Relaxed crystal structures

ZnC2S2O6F6 (R-3), relaxed in HSE06+D3:
{"group": "R-3", "cell": {"a": 4.961, "c": 31.359}, "sites": [["Zn", "3a", 0, 0, 0], ["C", "6c", 0, 0, 0.2239], ["S", "6c", 0, 0, 0.2826], ["O", "18f", 0.0334, 0.4044, 0.3729], ["F", "18f", 0.0238, 0.2619, 0.2099]]}

CdC2S2O6F6 (R-3), relaxed in HSE06+D3:
{"group": "R-3", "cell": {"a": 5.134, "c": 31.975}, "sites": [["Cd", "3a", 0, 0, 0], ["C", "6c", 0, 0, 0.2218], ["S", "6c", 0, 0, 0.2794], ["O", "18f", 0.0507, 0.4035, 0.3761], ["F", "18f", 0.0222, 0.2528, 0.208]]}

ZnC2Se2O6F6 (R-3), relaxed in HSE06+D3:
{"group": "R-3", "cell": {"a": 5.107, "c": 32.376}, "sites": [["Zn", "3a", 0, 0, 0], ["C", "6c", 0, 0, 0.221], ["Se", "6c", 0, 0, 0.2832], ["O", "18f", 0.0117, 0.3735, 0.3718], ["F", "18f", 0.0268, 0.256, 0.2077]]}

HgC2S2O6F6 (R-3), relaxed in HSE06+D3:
{"group": "R-3", "cell": {"a": 5.116, "c": 32.499}, "sites": [["Hg", "3a", 0, 0, 0], ["C", "6c", 0, 0, 0.2218], ["S", "6c", 0, 0, 0.2785], ["O", "18f", 0.0566, 0.3939, 0.3772], ["F", "18f", 0.0096, 0.248, 0.2083]]}

CdC2Se2O6F6 (R-3), relaxed in HSE06+D3:
{"group": "R-3", "cell": {"a": 5.288, "c": 33.018}, "sites": [["Cd", "3a", 0, 0, 0], ["C", "6c", 0, 0, 0.2187], ["Se", "6c", 0, 0, 0.2798], ["O", "18f", 0.0296, 0.3767, 0.375], ["F", "18f", 0.0272, 0.2478, 0.2058]]}

MgC2S2O6F6 (R-3), relaxed in HSE06+D3:
{"group": "R-3", "cell": {"a": 5.026, "c": 31.114}, "sites": [["Mg", "3a", 0, 0, 0], ["C", "6c", 0, 0, 0.2238], ["S", "6c", 0, 0, 0.2829], ["O", "18f", 0.0312, 0.4198, 0.3724], ["F", "18f", 0.0363, 0.2638, 0.2097]]}

MgC2Se2O6F6 (R-3), relaxed in HSE06+D3:
{"group": "R-3", "cell": {"a": 5.143, "c": 32.174}, "sites": [["Mg", "3a", 0, 0, 0], ["C", "6c", 0, 0, 0.2208], ["Se", "6c", 0, 0, 0.2833], ["O", "18f", 0.0106, 0.3825, 0.3715], ["F", "18f", 0.033, 0.2568, 0.2075]]}
